Relaxed point defects in Ga2SSe (R3m)

Each is one defect in a periodic cell, named by the atoms that it adds and removes. Nearby atoms may have rearranged, and its site needn't be the most stable one. Unless it was free, the lattice is the bulk crystal's, which may come from another functional.

One Ga vacancy (Ga31S16Se16, net moment 0.9 μB), relaxed in r2SCAN+rVV10:
63
Lattice="7.3375 -4.2363 -7.8876 0 8.4726 -7.8876 14.675 8.4726 -7.8876" pbc="T T T"
Se 20.79 12.003 -21.183
S 18.301 6.402 -16.87
S 14.695 12.648 -16.87
S 14.616 6.341 -16.794
S 12.8 9.487 -16.794
S 16.483 9.516 -16.805
S 10.927 6.309 -16.724
Ga 16.468 7.4 -15.782
Ga 14.643 10.562 -15.782
Ga 12.785 7.381 -15.737
Ga 20.081 7.412 -15.667
Ga 18.309 10.571 -15.742
Ga 16.46 13.684 -15.667
Ga 10.943 4.236 -15.612
Ga 9.14 7.359 -15.612
Ga 18.41 4.297 -13.58
Ga 12.926 13.795 -13.58
Ga 14.727 4.224 -13.353
Ga 11.022 10.642 -13.353
Ga 12.817 7.399 -13.304
Ga 16.515 7.406 -13.344
Ga 14.672 10.599 -13.344
Ga 10.969 4.207 -13.186
Ga 9.128 7.395 -13.186
Se 16.675 3.184 -12.265
Se 11.095 12.849 -12.265
Se 14.687 6.34 -12.156
Se 18.343 6.284 -12.176
Se 12.835 9.549 -12.156
Se 14.614 12.743 -12.176
Se 9.144 3.178 -12.082
Se 12.919 3.168 -12.117
Se 7.324 6.329 -12.082
Se 11.019 6.361 -12.059
Se 16.495 9.523 -12.132
Se 9.203 9.604 -12.117
S 10.899 4.131 -9.052
S 12.71 7.338 -9.067
S 9.027 7.373 -9.052
S 5.465 1.026 -8.887
S 9.096 0.96 -8.868
S 3.621 4.219 -8.887
S 7.247 4.184 -8.931
S 5.379 7.397 -8.868
S 7.244 -2.278 -8.617
S 1.65 7.412 -8.617
Ga 12.756 5.171 -8.101
Ga 10.856 8.461 -8.101
Ga 9.106 5.257 -7.989
Ga 7.29 2.083 -7.852
Ga 10.944 2.066 -7.906
Ga 5.449 5.271 -7.852
Ga 7.262 8.445 -7.906
Ga 14.348 8.284 -7.731
Ga 9.189 5.305 -5.553
Ga 3.666 2.116 -5.417
Ga 7.329 2.117 -5.416
Ga 5.498 5.289 -5.416
Ga 5.545 -1.062 -5.346
Ga 1.853 5.333 -5.346
Se 7.391 4.267 -4.281
Se 5.494 1.087 -4.197
Se 3.689 4.214 -4.197
